Relaxed structures: Fd-3m MgAl2O4(100) on Amm2 BaTiO3(100)

1 cell of MgAl2O4(100) on 2 of BaTiO3(100), with [01-1] along [010]; the film is strained by −0.3% and −0.6% in the plane and +0.5% along its normal. The learned potential PET-MAD placed the film on the substrate, for up to three pairs of terminations. DFT then relaxed up to 6 Å on each side of the interface, with the rest of the substrate held and the rest of the film rigid, and the same atoms of each slab alone.

The strained slab of Fd-3m MgAl2O4(100) alone (18 Al, 9 Mg and 36 O atoms), relaxed in r2SCAN+rVV10:
63
Lattice="-4.0028 4.0134 0 -4.024 -4.0134 0 0 0 33.6" pbc="T T F"
O -1.524 -1.201 7.268
O -2.506 1.76 7.825
Al -4.061 2.419 7.886
Mg -2.636 -0.243 8.433
O -6.037 0.387 9.514
Al -5.885 -1.475 9.553
O -3.94 -1.496 9.645
O -3.869 2.798 9.64
Al -3.797 -3.374 9.889
O -1.669 0.674 9.903
Mg -4.99 1.566 10.683
O -5.752 -1.469 11.578
O -3.929 -3.211 11.694
Al -3.881 -1.316 11.722
Al -1.858 0.655 11.743
O -3.778 0.561 11.831
O -1.978 -1.25 11.854
Mg -6.848 -0.388 12.755
O -3.776 -1.242 13.646
O -1.979 0.559 13.647
Al -1.876 -1.345 13.761
Al -3.878 0.662 13.761
O -5.778 0.765 13.877
O -3.98 2.566 13.876
Mg -4.89 -2.347 14.772
O -1.775 -1.451 15.673
O -3.982 0.768 15.672
Al -5.885 0.663 15.788
Al -3.873 2.67 15.788
O -3.787 -3.457 15.902
O -5.994 -1.239 15.902
Mg -2.878 -0.34 16.803
O -5.992 0.559 17.699
O -3.765 2.772 17.699
Al -3.889 -3.351 17.814
Al -5.89 -1.345 17.814
O -3.991 -1.448 17.929
O -1.764 0.765 17.929
Mg -4.879 1.666 18.824
O -3.992 -3.245 19.725
O -5.788 -1.451 19.726
Al -3.884 -1.344 19.84
Al -1.872 0.663 19.84
O -1.981 -1.239 19.954
O -3.776 0.556 19.954
Mg -6.845 -0.299 20.846
O -1.969 0.558 21.743
O -3.78 -1.242 21.764
Al -1.906 -1.342 21.869
Al -3.873 0.678 21.853
O -4.019 2.631 21.904
O -5.763 0.803 22.021
Mg -4.791 -2.456 22.898
O -3.893 0.864 23.693
Al -3.854 2.761 23.71
O -1.724 -1.404 23.968
O -6.023 -1.345 23.95
Al -5.758 0.665 24.039
O -3.621 -3.497 24.078
Mg -2.972 -0.103 25.15
Al -5.619 -1.554 25.691
O -4.959 0.005 25.772
O -2.013 1.003 26.329

The interface (18 Al, 10 Ba, 9 Mg, 66 O and 10 Ti atoms), relaxed in r2SCAN+rVV10:
113
Lattice="-4.0028 4.0134 0 -4.024 -4.0134 0 0 0 51.84" pbc="T T F"
O -3.867 -1.916 6.6
O -5.926 0.146 6.602
O -1.912 0.146 6.602
O -3.857 2.097 6.6
Ti -6.071 1.95 6.721
Ti -2.057 1.95 6.721
Ba -8.018 0.006 8.518
Ba -4.005 0.006 8.518
O -5.963 -1.945 8.6
O -5.952 2.068 8.6
Ti -2.073 -2.066 10.603
O -3.916 -1.949 10.586
O -5.96 0.1 10.587
O -1.947 0.1 10.587
Ti -2.062 1.947 10.603
O -3.906 2.064 10.586
Ba -4.019 -4.008 12.568
O -5.97 -1.952 12.568
O -1.957 -1.952 12.568
Ba -4.008 0.005 12.568
O -3.937 -1.958 14.553
Ti -2.053 -2.048 14.553
O -5.971 0.081 14.553
O -1.958 0.081 14.553
Ti -2.043 1.965 14.553
O -3.927 2.055 14.553
Ba -4.019 -4.008 16.539
O -5.97 -1.952 16.539
O -1.957 -1.952 16.539
Ba -4.008 0.005 16.539
O -3.937 -1.958 18.525
Ti -2.053 -2.048 18.525
O -5.971 0.081 18.525
O -1.958 0.081 18.525
Ti -2.043 1.965 18.525
O -3.927 2.055 18.525
Ba -4.022 -4.005 20.508
O -5.977 -1.954 20.471
O -1.964 -1.948 20.535
Ba -3.998 0.004 20.507
Ti -6.023 1.96 22.437
O -3.915 -1.973 22.516
O -5.962 0.098 22.462
O -1.953 0.053 22.55
O -3.985 2.058 22.54
Ti -2.039 1.986 22.576
O -5.997 -1.859 24.365
Ba -4.006 -3.938 24.462
Ba -3.949 -0.027 24.46
O -6.069 1.88 24.758
O -1.716 -0.101 26.408
Al -5.644 2.201 26.481
O -4.669 0.783 26.826
Mg -2.692 1.02 27.567
Al -5.525 0.22 28.545
O -7.401 0.317 28.46
O -5.842 2.152 28.454
O -5.495 -1.741 28.626
Al -3.624 -1.919 28.861
O -3.662 -0.008 28.906
Mg -4.611 3.26 29.543
O -5.542 0.062 30.543
Al -5.699 -1.817 30.681
O -3.8 -1.777 30.664
Al -3.648 0.175 30.718
O -1.738 0.284 30.799
O -3.558 2.101 30.771
Mg -6.628 1.144 31.718
O -5.777 -1.925 32.602
O -3.558 0.296 32.602
Al -1.655 0.188 32.717
Al -3.656 2.195 32.717
O -7.778 0.082 32.832
O -5.56 2.302 32.832
Mg -4.668 -0.814 33.728
O -1.549 0.087 34.629
O -3.762 2.299 34.628
Al -7.676 0.189 34.743
Al -5.664 2.196 34.743
O -3.561 -1.92 34.857
O -5.774 0.293 34.858
Mg -2.656 1.193 35.758
O -7.571 0.296 36.654
O -5.766 2.088 36.654
Al -3.667 -1.818 36.769
Al -5.668 0.188 36.769
O -5.57 -1.711 36.884
O -3.765 0.082 36.884
Mg -4.657 3.199 37.78
O -3.773 -1.714 38.68
O -5.562 0.087 38.681
Al -5.674 -1.818 38.795
Al -3.662 0.189 38.795
O -1.76 0.293 38.91
O -3.551 2.093 38.909
Mg -6.712 1.147 39.802
O -5.776 -1.921 40.72
O -3.557 0.286 40.698
Al -1.657 0.218 40.824
Al -3.672 2.191 40.808
O -5.625 2.342 40.86
O -7.816 0.068 40.977
Mg -4.56 -0.914 41.854
O -3.858 2.21 42.648
Al -5.755 2.177 42.665
O -1.595 0.036 42.923
O -5.667 0.322 42.906
O -3.521 -2.086 43.034
Al -7.678 0.062 42.994
Mg -2.894 1.288 44.106
Al -5.459 -0.083 44.647
O -7.021 -0.739 44.727
O -4.002 0.331 45.284
